Crystal record: KIBr6 (P-1)

The starting structure is a guess, made by putting other elements into another crystal's structure, and relaxing or resizing it with learned potentials.

The geometry is from r2SCAN (VASP, 450 eV cutoff) under symmetry constraints. Single-point runs followed with the hybrid HSE06 (VASP) and MGGAC (VASP). Values from PBEsol (VASP) follow a separate relaxation.

Computing times, on virtual CPUs of a shared Intel Xeon server
Method | k-points | One run
r2SCAN (VASP) | 5×4×3 | not given
r2SCAN (GPAW) | 5×4×3 | 4 min on 8 CPUs
PBEsol (VASP) | 5×4×3 | not given
LAK (VASP) | 5×4×3 | not given
MGGAC (VASP) | 5×4×3 | not given
RS-DDH (VASP) | 3×2×2 | not given
HSE06 (VASP) | 4×3×2 | not given
One run is the wall time to compute the 8-atom cell from scratch, at fixed geometry with those k-points, plus any analysis of its bands, orbitals and charges, which differs between methods. One run of RS-DDH (VASP) leaves out the run for its permittivity. Semilocal runs correct the energies, forces and stresses of HSE06 (VASP) for a coarse k-mesh, and a single run's time leaves them out.

Spin-orbit coupling is left out of the properties listed below, though the crystal holds I. The formation energy's elemental references include the Br2 molecule and the I2 molecule. MGGAC is a meta-GGA whose exchange comes from a model hole and depends on the kinetic energy density alone. The HSE06 k-mesh is coarse, which can put its gap about 0.05 eV off.

The crystal is triclinic (P-1). Its primitive cell in extended XYZ format, in Å:
8
Lattice="5.425 -0.164 0.1101 -2.7634 7.0358 -0.1724 -0.0286 -1.723 8.0397" pbc="T T T"
K -0.027 -1.659 8.019
Br -0.474 3.838 0.629
Br 0.871 0.58 5.395
Br 0.051 4.451 5.964
Br 2.585 0.826 1.972
Br 1.764 4.697 2.542
Br 3.11 1.438 7.308
I 2.699 -0.88 4.055

I has 4 Br at 2.69 to 2.70 Å.

Property | Method and value
Band gap (eV) | r2SCAN gives 2.05, HSE06 gives 2.76, PBEsol gives 1.68, MGGAC gives 2.51
Formation energy (eV/atom) | r2SCAN gives −0.717, PBEsol gives −0.701
Volume per atom (Å³) | r2SCAN gives 37.77, PBEsol gives 36.11
Harmonic-mean electron mass (m_e) | PBEsol gives 0.755

In r2SCAN the gap is indirect; the valence edge is mainly Br p and I p; the conduction edge is mainly Br p and I p. The machine-learned potential PET-OMat-S has no result, as it relaxes the parent to another structure.